Relaxed crystal structures

SrCaSi (Pnma), relaxed in r2SCAN+rVV10:
{"group": "Pnma", "cell": {"a": 8.058, "b": 4.92, "c": 9.062}, "sites": [["Sr", "4c", 0.0212, 0.25, 0.18], ["Ca", "4c", 0.1482, 0.25, 0.5746], ["Si", "4c", 0.268, 0.25, 0.8951]]}

BaSr4O5 (C2/m), relaxed in r2SCAN+rVV10:
{"group": "C2/m", "cell": {"a": 12.247, "b": 3.683, "c": 9.059, "beta": 119.57}, "sites": [["Ba", "2a", 0, 0, 0], ["Sr", "4i", 0.1985, 0, 0.7964], ["Sr", "4i", 0.3992, 0, 0.5954], ["O", "2c", 0, 0, 0.5], ["O", "4i", 0.2036, 0, 0.309], ["O", "4i", 0.394, 0, 0.1079]]}

Sr2(CN2)Cl2 (C2/m), relaxed in r2SCAN+rVV10:
{"group": "C2/m", "cell": {"a": 9.634, "b": 4.235, "c": 7.219, "beta": 98.14}, "sites": [["Sr", "4i", 0.318, 0, 0.2295], ["C", "2a", 0, 0, 0], ["N", "4i", 0.1152, 0, 0.9455], ["Cl", "4i", 0.3708, 0, 0.6497]]}

Sr2(CN2)Cl2 (C2/m), relaxed in r2SCAN:
{"group": "C2/m", "cell": {"a": 9.654, "b": 4.267, "c": 7.276, "beta": 97.97}, "sites": [["Sr", "4i", 0.3179, 0, 0.2283], ["C", "2a", 0, 0, 0], ["N", "4i", 0.1151, 0, 0.946], ["Cl", "4i", 0.37, 0, 0.6487]]}

Sr5Ca3Si4 (Pm), relaxed in r2SCAN+rVV10:
{"group": "Pm", "cell": {"a": 8.069, "b": 4.967, "c": 9.184, "beta": 90.7}, "sites": [["Sr", "1a", 0, 0, 0], ["Sr", "1a", 0.1291, 0, 0.3991], ["Sr", "1a", 0.4948, 0, 0.1347], ["Sr", "1b", 0.4609, 0.5, 0.4985], ["Sr", "1b", 0.9508, 0.5, 0.6473], ["Ca", "1a", 0.6217, 0, 0.7471], ["Ca", "1b", 0.3294, 0.5, 0.8936], ["Ca", "1b", 0.8248, 0.5, 0.2434], ["Si", "1a", 0.2441, 0, 0.7255], ["Si", "1a", 0.7335, 0, 0.4256], ["Si", "1b", 0.2094, 0.5, 0.2068], ["Si", "1b", 0.7089, 0.5, 0.9238]]}

Sr3P4 (Fdd2), relaxed in r2SCAN+rVV10:
{"group": "Fdd2", "cell": {"a": 14.26, "b": 17.33, "c": 5.833}, "sites": [["Sr", "8a", 0, 0, 0], ["Sr", "16b", 0.0022, 0.1684, 0.5048], ["P", "16b", 0.0808, 0.4988, 1.002], ["P", "16b", 0.0915, 0.1726, 0.9948]]}

BaSr4O5 (R-3m), relaxed in r2SCAN+rVV10:
{"group": "R-3m", "cell": {"a": 3.682, "c": 45.305}, "sites": [["Ba", "3a", 0, 0, 0], ["Sr", "6c", 0, 0, 0.1991], ["Sr", "6c", 0, 0, 0.4027], ["O", "6c", 0, 0, 0.1018], ["O", "6c", 0, 0, 0.2964], ["O", "3b", 0, 0, 0.5]]}

SrO (Fm-3m), relaxed in r2SCAN+rVV10:
{"group": "Fm-3m", "cell": {"a": 5.141}, "sites": [["Sr", "4a", 0, 0, 0], ["O", "4b", 0.5, 0.5, 0.5]]}
